Relaxed structures from a DFT study of Zr at the coincidence interface of Cu(111) with bcc Ta(110)

They can include metastable forms and reference structures, such as a clean host or a free molecule. Learned potentials proposed many of the starting structures, and made any amorphous part.

A periodic cell (Cu97Ta40Zr), relaxed in r2SCAN with the first 24 atoms held:
138
Lattice="7.5846 4.379 0 -2.5282 8.7579 0 0.9129 1.7468 23.9855" pbc="T T T"
Ta 0.338 3.872 20.048
Ta 3.619 4.77 20.002
Ta 6.896 5.652 20.015
Ta 4.634 7.392 20.05
Ta -0.975 8.268 20.037
Ta 0.043 10.903 19.997
Ta 3.338 11.817 20.033
Ta 1.357 6.507 20.109
Ta 2.33 9.189 20.098
Ta 5.619 10.016 20.083
Cu 1.108 2.26 22.237
Cu 2.27 4.449 22.222
Cu 5.094 4.63 22.236
Cu 1.385 11.192 22.22
Cu 3.554 6.615 22.31
Cu 6.22 6.824 22.319
Cu 0.084 9.008 22.298
Cu 5.026 13.202 22.303
Cu 4.904 8.844 22.408
Cu 3.815 10.988 22.425
Cu 6.289 11.154 22.401
Cu 7.389 9.021 22.455
Cu 1.112 6.769 22.619
Cu 2.482 8.844 22.604
Cu 2.825 2.068 0.33
Cu 0.269 2.021 0.4
Cu 4.085 4.226 0.388
Cu 6.608 4.212 0.383
Cu -0.951 8.649 0.37
Cu 2.824 10.79 0.406
Cu 5.373 10.816 0.447
Cu 1.536 4.184 0.491
Cu 2.821 6.354 0.543
Cu 5.329 6.395 0.497
Cu 1.546 8.629 0.498
Cu 4.095 8.568 0.496
Cu -1.01 4.217 0.589
Cu 0.265 6.438 0.602
Cu 1.591 1.305 2.449
Cu 0.302 3.46 2.544
Cu 2.859 3.48 2.47
Cu 5.381 3.476 2.463
Cu 4.095 5.642 2.541
Cu 6.641 5.658 2.483
Cu 2.798 7.842 2.539
Cu 4.09 10.026 2.489
Cu 1.569 10.062 2.497
Cu 5.379 12.245 2.47
Cu 1.549 5.642 2.581
Cu -0.992 5.659 2.602
Cu 5.332 7.828 2.582
Cu 0.285 7.872 2.569
Cu 0.346 0.539 4.516
Cu 1.626 2.745 4.519
Cu 4.134 2.737 4.545
Cu 5.389 4.912 4.531
Cu 4.126 11.445 4.502
Cu 0.293 4.896 4.637
Cu 2.844 4.911 4.6
Cu -0.967 7.096 4.631
Cu 1.546 7.085 4.625
Cu 4.05 7.097 4.587
Cu 6.634 7.096 4.576
Cu 0.315 9.303 4.582
Cu 2.828 9.275 4.573
Cu 5.342 9.261 4.641
Cu 0.401 2.009 6.53
Cu 4.144 12.855 6.505
Cu 4.151 4.189 6.619
Cu 5.325 6.376 6.562
Cu 1.575 8.505 6.65
Cu 2.874 10.689 6.585
Cu 0.373 10.753 6.606
Cu 1.599 4.176 6.656
Cu 0.3 6.327 6.712
Cu 2.812 6.34 6.706
Cu -0.95 8.543 6.669
Cu 4.077 8.512 6.713
Cu 6.634 8.502 6.715
Cu 5.374 10.678 6.691
Cu 1.643 9.886 8.636
Cu 2.849 12.07 8.59
Cu 2.884 3.465 8.662
Zr 6.682 5.599 8.661
Cu -0.818 10.022 8.663
Cu 5.421 12.067 8.734
Cu 0.416 3.477 8.76
Cu -0.911 5.56 8.812
Cu 1.59 5.619 8.847
Cu 4.066 5.629 8.754
Cu 0.339 7.748 8.755
Cu 5.363 7.863 8.804
Cu 4.105 9.952 8.794
Cu 2.854 7.758 8.864
Cu 1.594 11.343 10.551
Cu 5.438 4.639 10.738
Cu 0.276 9.277 10.699
Cu 1.726 2.735 10.818
Cu -0.985 7.093 10.85
Cu 5.461 13.569 10.845
Cu 0.34 4.765 10.948
Cu 3.047 4.924 10.931
Cu 6.807 6.958 10.916
Cu 5.44 9.28 10.94
Cu 4.044 11.303 10.868
Cu 1.486 6.948 10.992
Cu 4.336 7.069 10.96
Cu 2.717 9.117 10.971
Ta 0.91 1.772 13.144
Ta 5.238 5.35 13.147
Ta 0.723 8.743 13.146
Ta 1.72 11.417 13.079
Ta 1.905 4.383 13.182
Ta -0.319 6.154 13.19
Ta 2.949 7.012 13.205
Ta 6.226 7.962 13.227
Ta 3.967 9.648 13.195
Ta 4.971 12.271 13.154
Ta 3.591 4.81 15.438
Ta 6.887 5.705 15.432
Ta -0.955 8.317 15.435
Ta 0.067 10.94 15.401
Ta 3.334 11.836 15.423
Ta 0.315 3.945 15.472
Ta 1.324 6.572 15.489
Ta 4.592 7.442 15.487
Ta 2.328 9.201 15.474
Ta 5.608 10.077 15.479
Ta 0.954 1.723 17.728
Ta 5.241 5.23 17.733
Ta 1.699 11.359 17.724
Ta 4.995 12.237 17.748
Ta 1.96 4.36 17.75
Ta -0.316 6.1 17.804
Ta 2.959 6.993 17.796
Ta 6.253 7.856 17.778
Ta 0.693 8.73 17.773
Ta 3.972 9.618 17.795

A slab (Cu97Ta40Zr), relaxed in r2SCAN with the first 24 atoms held:
138
Lattice="7.5846 4.379 0 -2.5282 8.7579 0 0 0 34.55" pbc="T T F"
Ta 2.571 2.145 13.294
Ta 0.338 3.872 13.345
Ta 3.619 4.77 13.299
Ta 6.896 5.652 13.312
Ta 4.634 7.392 13.348
Ta -0.975 8.268 13.334
Ta 3.338 11.817 13.331
Ta 1.357 6.507 13.406
Ta 2.33 9.189 13.396
Ta 5.619 10.016 13.38
Cu 1.108 2.26 15.534
Cu 3.913 2.434 15.518
Cu 2.27 4.449 15.52
Cu 5.094 4.63 15.534
Cu 7.554 4.444 15.601
Cu 3.554 6.615 15.607
Cu 6.22 6.824 15.617
Cu 0.084 9.008 15.596
Cu -1.296 6.775 15.698
Cu 4.904 8.844 15.705
Cu 3.815 10.988 15.722
Cu -0.196 4.642 15.753
Cu 1.112 6.769 15.916
Cu 2.482 8.844 15.901
Ta 0.951 1.711 6.493
Ta 4.236 2.575 6.497
Ta 1.958 4.34 6.498
Ta 5.246 5.205 6.494
Ta -0.32 6.085 6.509
Ta 2.972 6.965 6.509
Ta 6.254 7.837 6.502
Ta 0.694 8.708 6.508
Ta 3.988 9.588 6.511
Ta 5 12.216 6.502
Ta 2.593 2.144 8.711
Ta 0.312 3.9 8.725
Ta 3.602 4.774 8.712
Ta 6.89 5.649 8.711
Ta 1.326 6.525 8.744
Ta 4.612 7.402 8.733
Ta -0.944 8.272 8.732
Ta 2.341 9.149 8.742
Ta 5.627 10.026 8.744
Ta 3.355 11.775 8.722
Ta 0.956 1.706 11.03
Ta 4.231 2.579 11.037
Ta 1.962 4.341 11.039
Ta 5.241 5.212 11.033
Ta -0.311 6.075 11.095
Ta 2.966 6.973 11.076
Ta 6.252 7.835 11.064
Ta 0.701 8.704 11.075
Ta 3.981 9.597 11.086
Ta 5.003 12.217 11.054
Cu 3.725 3.845 17.624
Cu -0.077 1.616 17.683
Cu 2.478 1.671 17.659
Cu 1.169 3.798 17.704
Cu 6.257 3.813 17.702
Cu 4.981 6.001 17.692
Cu -1.309 8.22 17.736
Cu 2.441 5.965 17.791
Cu 3.727 8.139 17.84
Cu 6.232 8.173 17.794
Cu 2.458 10.406 17.786
Cu 5.002 10.358 17.795
Cu -0.106 5.995 17.876
Cu 1.171 8.215 17.882
Cu 1.206 0.918 19.777
Cu -0.061 3.081 19.812
Cu 2.472 3.103 19.763
Cu 4.986 3.109 19.789
Cu 3.732 5.274 19.799
Cu 6.26 5.281 19.78
Cu 1.183 9.68 19.84
Cu 3.71 9.65 19.845
Cu 4.985 11.851 19.803
Cu -1.353 5.256 19.88
Cu 1.19 5.259 19.854
Cu 2.445 7.449 19.874
Cu 4.988 7.446 19.85
Cu -0.094 7.467 19.878
Cu 1.205 2.371 21.867
Cu 3.722 2.376 21.872
Cu -0.075 4.545 21.916
Cu 2.463 4.551 21.882
Cu 4.991 4.559 21.866
Cu 7.52 4.559 21.856
Cu -1.352 6.736 21.912
Cu 1.179 6.733 21.92
Cu 3.717 6.732 21.901
Cu 6.257 6.739 21.886
Cu -0.08 8.94 21.893
Cu 2.445 8.931 21.906
Cu 4.97 8.921 21.914
Cu 3.715 11.126 21.874
Cu -0.066 1.637 23.94
Cu 2.456 1.636 23.948
Cu 3.72 3.824 23.945
Cu 6.249 3.825 23.928
Cu 4.987 6.01 23.948
Cu -1.343 8.197 23.949
Cu 2.45 10.397 23.947
Cu 1.192 3.822 23.962
Cu -0.082 6.006 23.982
Cu 2.449 6.004 23.961
Cu 1.183 8.2 23.964
Cu 3.712 8.193 23.961
Cu 6.245 8.197 23.97
Cu 4.973 10.384 23.962
Cu 1.186 0.89 25.999
Cu -0.075 3.105 26.049
Cu 2.449 3.093 26.01
Cu 4.978 3.097 26.005
Cu 3.727 5.287 26.003
Cu 6.252 5.276 25.991
Cu -0.08 7.469 26.023
Cu 2.458 7.471 26.009
Cu 4.982 7.472 26.018
Cu 1.183 9.663 26.02
Cu 3.701 9.662 26.004
Cu 4.968 11.847 25.996
Cu -1.334 5.273 26.061
Cu 1.177 5.276 26.058
Cu 1.236 2.3 28.057
Cu 3.719 2.352 28.069
Cu 2.531 4.541 28.065
Cu 4.996 4.521 28.055
Cu 7.499 4.581 28.057
Cu 3.709 6.736 28.079
Cu 6.186 6.685 28.055
Cu -1.385 6.812 28.064
Cu 1.23 6.801 28.068
Cu -0.071 8.908 28.078
Cu 4.892 8.928 28.067
Cu 2.434 8.96 28.067
Cu 3.715 11.131 28.057
Zr -0.08 4.55 28.497

A slab (Cu97Ta40Zr), relaxed in r2SCAN with the first 24 atoms held:
138
Lattice="7.5846 4.379 0 -2.5282 8.7579 0 0 0 34.55" pbc="T T F"
Ta 2.571 2.145 13.294
Ta 0.338 3.872 13.345
Ta 3.619 4.77 13.299
Ta 6.896 5.652 13.312
Ta 4.634 7.392 13.348
Ta -0.975 8.268 13.334
Ta 3.338 11.817 13.331
Ta 1.357 6.507 13.406
Ta 2.33 9.189 13.396
Ta 5.619 10.016 13.38
Cu 1.108 2.26 15.534
Cu 3.913 2.434 15.518
Cu 2.27 4.449 15.52
Cu 5.094 4.63 15.534
Cu 7.554 4.444 15.601
Cu 3.554 6.615 15.607
Cu 6.22 6.824 15.617
Cu 0.084 9.008 15.596
Cu -1.296 6.775 15.698
Cu 4.904 8.844 15.705
Cu 3.815 10.988 15.722
Cu -0.196 4.642 15.753
Cu 1.112 6.769 15.916
Cu 2.482 8.844 15.901
Ta 0.951 1.711 6.493
Ta 4.236 2.576 6.497
Ta 1.958 4.341 6.498
Ta 5.245 5.206 6.494
Ta -0.32 6.086 6.508
Ta 2.971 6.966 6.508
Ta 6.253 7.838 6.501
Ta 0.694 8.709 6.507
Ta 3.988 9.588 6.51
Ta 5 12.216 6.501
Ta 2.593 2.144 8.71
Ta 0.312 3.9 8.724
Ta 3.602 4.774 8.711
Ta 6.89 5.649 8.711
Ta 1.326 6.525 8.744
Ta 4.612 7.402 8.733
Ta -0.944 8.272 8.731
Ta 2.341 9.149 8.742
Ta 5.627 10.026 8.743
Ta 3.355 11.776 8.721
Ta 0.957 1.707 11.03
Ta 4.232 2.579 11.036
Ta 1.962 4.342 11.039
Ta 5.241 5.213 11.033
Ta -0.311 6.077 11.094
Ta 2.966 6.973 11.076
Ta 6.252 7.835 11.064
Ta 0.701 8.705 11.075
Ta 3.982 9.597 11.086
Ta 5.001 12.216 11.054
Cu 3.725 3.843 17.622
Cu -0.078 1.615 17.684
Cu 2.476 1.669 17.661
Cu 1.166 3.799 17.702
Cu 6.255 3.814 17.704
Cu 4.981 6.003 17.691
Cu -1.312 8.218 17.738
Cu 2.44 5.966 17.791
Cu 3.726 8.139 17.843
Cu 6.231 8.174 17.796
Cu 2.455 10.408 17.788
Cu 5 10.36 17.796
Cu -0.109 5.995 17.877
Cu 1.172 8.218 17.878
Cu 1.204 0.915 19.782
Cu -0.063 3.08 19.813
Cu 2.468 3.107 19.756
Cu 4.987 3.108 19.796
Cu 3.735 5.27 19.79
Cu 6.26 5.282 19.784
Cu 1.181 9.68 19.844
Cu 3.708 9.652 19.847
Cu 4.983 11.853 19.809
Cu -1.357 5.258 19.88
Cu 1.187 5.261 19.853
Cu 4.987 7.446 19.855
Cu -0.09 7.47 19.871
Cu 2.445 7.45 19.876
Cu 1.2 2.37 21.863
Cu 3.715 2.381 21.86
Cu -0.083 4.544 21.912
Cu 2.459 4.55 21.876
Cu 4.994 4.553 21.873
Cu 7.518 4.557 21.869
Cu -1.343 6.745 21.9
Cu 1.181 6.737 21.922
Cu 3.719 6.721 21.894
Cu 6.252 6.738 21.893
Cu -0.075 8.938 21.898
Cu 2.447 8.931 21.909
Cu 4.968 8.923 21.919
Cu 3.717 11.124 21.886
Cu -0.072 1.63 23.944
Cu 2.447 1.641 23.939
Cu 3.713 3.824 23.939
Cu 2.434 10.4 23.947
Cu 1.187 3.815 23.951
Cu 6.252 3.81 23.956
Cu -0.07 6.009 23.97
Cu 2.451 5.994 23.956
Cu 4.986 5.991 23.954
Cu -1.329 8.206 23.956
Cu 1.194 8.203 23.982
Cu 3.711 8.17 23.967
Cu 6.234 8.196 23.981
Cu 4.996 10.394 23.963
Cu 1.175 0.932 26.015
Cu -0.06 3.066 26.026
Cu 2.461 3.105 26.018
Cu 4.944 3.171 26.02
Cu 1.203 5.237 26.022
Cu -1.256 5.253 26.048
Cu 3.711 5.314 26.02
Cu 6.26 5.258 26.02
Cu 2.381 7.407 26.044
Cu 5.038 7.403 26.044
Cu -0.091 7.456 26.036
Cu 1.094 9.651 26.027
Cu 5.023 11.912 26.035
Zr 3.708 9.659 26.288
Cu 3.759 2.341 28.058
Cu 1.211 2.355 28.074
Cu -0.049 4.534 28.095
Cu 2.469 4.543 28.068
Cu 4.984 4.578 28.073
Cu 7.513 4.566 28.09
Cu -1.38 6.712 28.081
Cu 1.162 6.716 28.088
Cu 6.273 6.732 28.09
Cu 3.715 6.771 28.072
Cu -0.098 8.908 28.079
Cu 2.396 8.891 28.403
Cu 5.026 8.893 28.399
Cu 3.714 11.17 28.41

A slab (Cu98Ta40Zr), relaxed in r2SCAN with the first 24 atoms held:
139
Lattice="7.5846 4.379 0 -2.5282 8.7579 0 0 0 34.55" pbc="T T F"
Ta 2.571 2.145 13.294
Ta 0.338 3.872 13.345
Ta 3.619 4.77 13.299
Ta 6.896 5.652 13.312
Ta 4.634 7.392 13.348
Ta -0.975 8.268 13.334
Ta 3.338 11.817 13.331
Ta 1.357 6.507 13.406
Ta 2.33 9.189 13.396
Ta 5.619 10.016 13.38
Cu 1.108 2.26 15.534
Cu 3.913 2.434 15.518
Cu 2.27 4.449 15.52
Cu 5.094 4.63 15.534
Cu 7.554 4.444 15.601
Cu 3.554 6.615 15.607
Cu 6.22 6.824 15.617
Cu 0.084 9.008 15.596
Cu -1.296 6.775 15.698
Cu 4.904 8.844 15.705
Cu 3.815 10.988 15.722
Cu -0.196 4.642 15.753
Cu 1.112 6.769 15.916
Cu 2.482 8.844 15.901
Zr 1.329 6.527 4.447
Ta 0.909 1.696 6.44
Ta 4.276 2.59 6.442
Ta 1.957 4.327 6.456
Ta 5.257 5.186 6.455
Ta 6.269 7.806 6.456
Ta 0.696 8.722 6.464
Ta 3.973 9.621 6.464
Ta 4.985 12.236 6.461
Ta -0.349 6.073 6.558
Ta 3 6.979 6.558
Ta 2.593 2.144 8.66
Ta 0.314 3.881 8.724
Ta 3.608 4.756 8.711
Ta 6.877 5.646 8.702
Ta 4.611 7.403 8.732
Ta -0.951 8.29 8.73
Ta 2.34 9.169 8.741
Ta 5.628 10.025 8.742
Ta 3.367 11.779 8.711
Ta 1.325 6.525 8.798
Ta 0.957 1.704 11.015
Ta 4.23 2.58 11.021
Ta 1.962 4.341 11.042
Ta 5.24 5.21 11.029
Ta -0.314 6.076 11.09
Ta 2.969 6.972 11.074
Ta 6.252 7.832 11.062
Ta 0.702 8.704 11.077
Ta 3.982 9.6 11.084
Ta 5.001 12.218 11.05
Cu 3.726 3.844 17.624
Cu -0.077 1.615 17.683
Cu 2.477 1.67 17.659
Cu 1.169 3.798 17.703
Cu 6.256 3.813 17.702
Cu 4.982 6.001 17.691
Cu -1.31 8.219 17.736
Cu 2.443 5.965 17.789
Cu 3.728 8.139 17.841
Cu 6.231 8.173 17.793
Cu 2.457 10.407 17.786
Cu 5.001 10.359 17.796
Cu -0.106 5.995 17.875
Cu 1.171 8.217 17.881
Cu 1.206 0.914 19.777
Cu -0.061 3.079 19.808
Cu 2.473 3.102 19.762
Cu 4.987 3.107 19.793
Cu 3.735 5.273 19.797
Cu 6.262 5.281 19.781
Cu 1.183 9.68 19.843
Cu 3.709 9.65 19.846
Cu 4.983 11.851 19.805
Cu -1.354 5.257 19.876
Cu 1.191 5.259 19.85
Cu 2.446 7.449 19.873
Cu 4.988 7.444 19.851
Cu -0.092 7.467 19.876
Cu 1.206 2.369 21.861
Cu 3.724 2.378 21.874
Cu -0.075 4.544 21.905
Cu 2.465 4.551 21.877
Cu 4.995 4.56 21.868
Cu 7.521 4.559 21.862
Cu -1.351 6.739 21.907
Cu 1.181 6.734 21.916
Cu 3.719 6.733 21.902
Cu 6.258 6.739 21.885
Cu -0.078 8.939 21.895
Cu 2.446 8.931 21.906
Cu 4.971 8.922 21.912
Cu 3.717 11.126 21.88
Cu -0.063 1.63 23.939
Cu 2.46 1.634 23.946
Cu 1.197 3.817 23.949
Cu 3.727 3.823 23.945
Cu 6.253 3.822 23.94
Cu -0.08 6.003 23.968
Cu 2.454 6.002 23.96
Cu 4.989 6.006 23.952
Cu -1.339 8.199 23.954
Cu 1.185 8.196 23.965
Cu 3.712 8.192 23.966
Cu 6.245 8.193 23.962
Cu 2.454 10.39 23.952
Cu 4.976 10.384 23.962
Cu 1.193 0.904 26.007
Cu -0.072 3.091 26.009
Cu 2.458 3.094 26.008
Cu 4.986 3.094 26.006
Cu -1.343 5.278 26.021
Cu 1.188 5.279 26.016
Cu 3.72 5.282 26.012
Cu 6.251 5.282 26.005
Cu -0.078 7.469 26.02
Cu 2.449 7.468 26.02
Cu 4.98 7.468 26.017
Cu 1.189 9.661 26.013
Cu 3.714 9.658 26.017
Cu 4.981 11.85 26.011
Cu 1.191 2.366 28.049
Cu 4.984 4.555 28.049
Cu 7.511 4.555 28.05
Cu 3.719 2.366 28.051
Cu -0.076 4.553 28.057
Cu 2.454 4.554 28.053
Cu -1.341 6.743 28.059
Cu 1.187 6.742 28.061
Cu 3.716 6.743 28.058
Cu 6.247 6.744 28.052
Cu -0.075 8.934 28.056
Cu 2.451 8.933 28.059
Cu 4.979 8.932 28.06
Cu 3.717 11.123 28.054
